Relaxed structures: I41/amd YSi2(001) on R-3m RbLuO2(0001)

6 cells of YSi2(001) on 10 of RbLuO2(0001), with [210] along [5-1-40]; the film is strained by +4.3% and +0.4% in the plane and −3.5% along its normal. The learned potential PET-MAD placed the film on the substrate, for up to three pairs of terminations. DFT then relaxed up to 6 Å on each side of the interface, with the rest of the substrate held and the rest of the film rigid, and the same atoms of each slab alone.

The interface (30 Lu, 60 O, 30 Rb, 48 Si and 24 Y atoms), relaxed in r2SCAN+rVV10:
192
Lattice="-1.6832 -8.7463 0 10.0993 -5.8308 0 0 0 48" pbc="T T F"
Rb 1.591 -8.802 6.623
Rb 8.324 -8.802 6.623
Rb -0.092 -5.886 6.623
Rb 6.641 -5.886 6.623
Rb 4.957 -2.971 6.623
O 3.313 -9.748 8.502
O 1.63 -6.832 8.502
O 8.363 -6.832 8.502
O -0.054 -3.917 8.502
O 6.679 -3.917 8.502
O 8.452 -12.611 8.583
O 0.036 -9.696 8.583
O 6.769 -9.696 8.583
O 5.085 -6.78 8.583
O 3.402 -3.865 8.583
Lu 6.741 -13.599 9.582
Lu 5.058 -10.683 9.582
Lu 3.375 -7.768 9.582
Lu 1.692 -4.853 9.582
Lu 0.008 -1.937 9.582
Lu 8.401 -10.697 9.686
Lu -0.015 -7.782 9.686
Lu 6.717 -7.782 9.686
Lu 5.034 -4.866 9.686
Lu 3.351 -1.951 9.686
O 3.382 -11.652 10.811
O 6.707 -11.677 10.774
O 5.023 -8.761 10.774
O 1.698 -8.737 10.811
O 8.431 -8.737 10.811
O 0.015 -5.821 10.811
O 3.34 -5.846 10.774
O 6.748 -5.821 10.811
O 10.073 -5.846 10.774
O 1.657 -2.93 10.774
Rb 8.416 -12.633 12.86
Rb 3.366 -9.718 12.86
Rb 6.733 -9.718 12.86
Rb 1.683 -6.803 12.86
Rb 5.05 -6.803 12.86
Rb 8.416 -6.803 12.86
Rb 0 -3.887 12.86
Rb 3.366 -3.887 12.86
Rb 6.733 -3.887 12.86
Rb 1.683 -0.972 12.86
O 5.05 -10.69 14.971
O 8.416 -10.69 14.971
O 0 -7.774 14.971
O 3.366 -7.774 14.971
O 6.733 -7.774 14.971
O 1.683 -4.859 14.971
O 5.05 -4.859 14.971
O 8.416 -4.859 14.971
O 0 -1.944 14.971
O 3.366 -1.944 14.971
Lu 6.733 -11.662 16.082
Lu 1.683 -8.746 16.082
Lu 5.05 -8.746 16.082
Lu 8.416 -8.746 16.082
Lu 0 -5.831 16.082
Lu 3.366 -5.831 16.082
Lu 6.733 -5.831 16.082
Lu 1.683 -2.915 16.082
Lu 5.05 -2.915 16.082
Lu 0 0 16.082
O 8.416 -12.633 17.194
O 3.366 -9.718 17.194
O 6.733 -9.718 17.194
O 1.683 -6.803 17.194
O 5.05 -6.803 17.194
O 8.416 -6.803 17.194
O 0 -3.887 17.194
O 3.366 -3.887 17.194
O 6.733 -3.887 17.194
O 1.683 -0.972 17.194
Rb 5.05 -10.69 19.305
Rb 8.416 -10.69 19.305
Rb 0 -7.774 19.305
Rb 3.366 -7.774 19.305
Rb 6.733 -7.774 19.305
Rb 1.683 -4.859 19.305
Rb 5.05 -4.859 19.305
Rb 8.416 -4.859 19.305
Rb 0 -1.944 19.305
Rb 3.366 -1.944 19.305
O 6.761 -11.649 21.408
O 1.659 -8.76 21.377
O 8.398 -8.758 21.368
O -1.655 -8.735 21.421
O 5.072 -8.731 21.41
O -0.02 -5.844 21.375
O 3.391 -5.817 21.417
O 6.713 -5.845 21.369
O 1.708 -2.899 21.421
O 5.028 -2.928 21.37
Lu 5.058 -12.632 22.461
Lu 3.372 -9.714 22.47
Lu 1.69 -6.801 22.475
Lu 8.425 -6.801 22.471
Lu 0.007 -3.882 22.473
Lu 8.406 -12.642 22.589
Lu 6.72 -9.727 22.568
Lu 5.036 -6.81 22.586
Lu 3.356 -3.895 22.59
Lu 1.669 -0.982 22.593
O 5.014 -10.713 23.528
O 3.324 -7.802 23.541
O 1.643 -4.883 23.538
O 8.372 -4.882 23.533
O -0.05 -1.972 23.548
O 1.739 -10.665 23.626
O 8.461 -10.662 23.618
O 0.05 -7.745 23.628
O 6.777 -7.748 23.614
O 5.106 -4.831 23.62
Rb 3.517 -11.608 25.538
Rb 8.413 -8.731 25.541
Rb 6.849 -5.776 25.541
Rb 1.763 -8.716 25.554
Rb 0.114 -5.74 25.55
Si 6.074 -10.022 28.695
Si 4.943 -6.131 28.714
Si 8.885 -5.161 28.707
Si -0.077 -3.226 28.732
Si 3.81 -2.237 28.741
Si 1.03 -7.108 28.751
Y 8.6 -11.478 29.866
Y 3.552 -8.565 29.863
Y 7.479 -7.592 29.869
Y 2.431 -4.678 29.858
Y 6.353 -3.704 29.869
Y 1.303 -0.786 29.858
Si 6.076 -10.022 30.95
Si 1.026 -7.105 30.989
Si 4.956 -6.138 30.963
Si 8.877 -5.158 30.959
Si -0.098 -3.215 30.975
Si 3.831 -2.249 30.982
Si 6.636 -11.961 32.152
Si 1.587 -9.052 32.159
Si 5.516 -8.083 32.153
Si 9.44 -7.098 32.154
Si 0.464 -5.156 32.158
Si 4.394 -4.198 32.155
Y 4.114 -10.508 33.334
Y 8.037 -9.533 33.333
Y -0.941 -7.589 33.335
Y 2.992 -6.62 33.336
Y 6.917 -5.647 33.333
Y 1.866 -2.731 33.336
Si 6.636 -11.963 34.435
Si 1.586 -9.048 34.435
Si 5.514 -8.076 34.435
Si 9.442 -7.104 34.435
Si 0.464 -5.161 34.435
Si 4.392 -4.189 34.435
Si 8.601 -11.478 35.603
Si 3.551 -8.563 35.603
Si 7.479 -7.591 35.603
Si 2.429 -4.676 35.603
Si 6.357 -3.704 35.603
Si 1.307 -0.789 35.603
Y 6.075 -10.022 36.718
Y 1.026 -7.107 36.718
Y 4.953 -6.135 36.718
Y 8.881 -5.163 36.718
Y -0.097 -3.22 36.718
Y 3.831 -2.248 36.718
Si 8.604 -11.482 37.892
Si 3.554 -8.566 37.892
Si 7.481 -7.594 37.892
Si 2.432 -4.679 37.892
Si 6.359 -3.707 37.892
Si 1.31 -0.792 37.892
Si 4.122 -10.509 39.089
Si 8.049 -9.537 39.089
Si -0.928 -7.594 39.089
Si 3 -6.622 39.089
Si 6.927 -5.65 39.089
Si 1.878 -2.735 39.089
Y 6.642 -11.963 40.292
Y 1.592 -9.048 40.292
Y 5.519 -8.076 40.292
Y 9.447 -7.104 40.292
Y 0.47 -5.161 40.292
Y 4.397 -4.189 40.292
Si 4.114 -10.506 41.367
Si 8.041 -9.534 41.367
Si -0.936 -7.591 41.367
Si 2.991 -6.619 41.367
Si 6.919 -5.647 41.367
Si 1.869 -2.732 41.367

The strained slab of I41/amd YSi2(001) alone (48 Si and 24 Y atoms), relaxed in r2SCAN+rVV10:
72
Lattice="-1.6832 -8.7463 0 10.0993 -5.8308 0 0 0 25.92" pbc="T T F"
Si 6.075 -10.018 6.657
Si 1.026 -7.103 6.657
Si 4.953 -6.131 6.657
Si 8.881 -5.159 6.657
Si -0.096 -3.215 6.657
Si 3.831 -2.244 6.657
Y 8.601 -11.476 7.765
Y 3.551 -8.56 7.766
Y 7.478 -7.588 7.766
Y 2.429 -4.673 7.766
Y 6.356 -3.701 7.766
Y 1.307 -0.786 7.765
Si 6.076 -10.018 8.907
Si 1.026 -7.103 8.907
Si 4.954 -6.131 8.907
Si 8.882 -5.159 8.907
Si -0.096 -3.215 8.907
Si 3.832 -2.244 8.907
Si 6.636 -11.962 10.093
Si 1.587 -9.047 10.093
Si 5.514 -8.075 10.093
Si 9.442 -7.103 10.093
Si 0.464 -5.159 10.093
Si 4.392 -4.188 10.093
Y 4.111 -10.504 11.277
Y 8.039 -9.532 11.277
Y -0.938 -7.588 11.277
Y 2.989 -6.616 11.277
Y 6.917 -5.644 11.277
Y 1.867 -2.729 11.277
Si 6.636 -11.961 12.374
Si 1.586 -9.045 12.374
Si 5.514 -8.073 12.374
Si 9.441 -7.102 12.374
Si 0.464 -5.158 12.374
Si 4.392 -4.186 12.374
Si 8.601 -11.476 13.542
Si 3.551 -8.56 13.542
Si 7.478 -7.588 13.542
Si 2.429 -4.673 13.542
Si 6.356 -3.701 13.542
Si 1.307 -0.786 13.542
Y 6.075 -10.019 14.657
Y 1.025 -7.104 14.657
Y 4.953 -6.132 14.657
Y 8.88 -5.16 14.657
Y -0.097 -3.217 14.657
Y 3.831 -2.245 14.657
Si 8.603 -11.479 15.831
Si 3.554 -8.563 15.831
Si 7.481 -7.592 15.831
Si 2.432 -4.676 15.831
Si 6.359 -3.705 15.831
Si 1.309 -0.789 15.831
Si 4.122 -10.506 17.028
Si 8.049 -9.534 17.028
Si -0.928 -7.591 17.028
Si 2.999 -6.619 17.028
Si 6.927 -5.647 17.028
Si 1.877 -2.732 17.028
Y 6.641 -11.96 18.231
Y 1.592 -9.045 18.231
Y 5.519 -8.073 18.231
Y 9.447 -7.101 18.231
Y 0.469 -5.158 18.231
Y 4.397 -4.186 18.231
Si 4.113 -10.504 19.306
Si 8.041 -9.532 19.306
Si -0.936 -7.588 19.306
Si 2.991 -6.616 19.306
Si 6.919 -5.644 19.306
Si 1.869 -2.729 19.306
